Relaxed structures: Pm-3m TiRu(100) on Fm-3m TiC(100)

1 cell of TiRu(100) on 1 of TiC(100), with [001] along [011]; the film is strained by −0.1% and −0.1% in the plane and +0.2% along its normal. The learned potential PET-MAD placed the film on the substrate, for up to three pairs of terminations. DFT then relaxed up to 6 Å on each side of the interface, with the rest of the substrate held and the rest of the film rigid, and the same atoms of each slab alone.

The interface (6 C, 4 Ru and 10 Ti atoms), relaxed in r2SCAN+rVV10:
20
Lattice="3.0589 0 0 0 3.0589 0 0 0 38.4" pbc="T T F"
C 3.058 0 7.532
Ti 1.528 1.53 7.633
Ti 3.058 0.002 9.722
C 1.528 1.529 9.706
Ti 1.528 1.532 11.866
C 3.059 3.058 11.859
C 1.529 1.529 14.02
Ti 0 3.058 14.028
Ti 1.53 1.527 16.174
C 0 3.057 16.183
C 1.53 1.526 18.311
Ti 0.001 3.055 18.292
Ru 1.531 1.524 20.33
Ti 0.001 3.053 21.688
Ru 1.531 1.523 23.324
Ti 0.002 3.051 24.779
Ru 1.531 1.521 26.349
Ti 0.002 3.052 27.859
Ru 1.531 1.518 29.446
Ti 0.003 3.054 30.864

The strained slab of Pm-3m TiRu(100) alone (4 Ru and 4 Ti atoms), relaxed in r2SCAN+rVV10:
8
Lattice="3.0589 0 0 0 3.0589 0 0 0 24" pbc="T T F"
Ru 1.533 1.521 6.774
Ti 0.004 3.051 8.067
Ru 1.533 1.521 9.674
Ti 0.004 3.051 11.154
Ru 1.533 1.521 12.697
Ti 0.004 3.051 14.207
Ru 1.533 1.518 15.795
Ti 0.005 3.054 17.212

The interface (6 C, 4 Ru and 10 Ti atoms), relaxed in r2SCAN+rVV10:
20
Lattice="3.0589 0 0 0 3.0589 0 0 0 38.4" pbc="T T F"
C 3.058 0 7.534
Ti 1.528 1.53 7.635
Ti 3.058 0.002 9.724
C 1.528 1.529 9.708
Ti 1.528 1.532 11.869
C 3.059 3.058 11.861
Ti 3.058 0 14.018
C 1.529 1.53 14.032
C 0 0 16.206
Ti 1.529 1.53 16.151
Ti 0 0 18.261
C 1.53 1.529 18.409
Ti 1.531 1.528 20.489
Ru 0.002 3.057 21.897
Ti 1.532 1.527 23.498
Ru 0.003 3.056 24.973
Ti 1.532 1.527 26.543
Ru 0.004 3.056 28.005
Ti 1.533 1.525 29.653
Ru 0.005 3.056 30.886

The strained slab of Pm-3m TiRu(100) alone (4 Ru and 4 Ti atoms), relaxed in r2SCAN+rVV10:
8
Lattice="3.0589 0 0 0 3.0589 0 0 0 24" pbc="T T F"
Ti 1.547 1.524 6.828
Ru 0.017 3.054 8.213
Ti 1.546 1.524 9.823
Ru 0.017 3.054 11.3
Ti 1.546 1.524 12.866
Ru 0.018 3.054 14.328
Ti 1.546 1.523 15.976
Ru 0.018 3.054 17.209
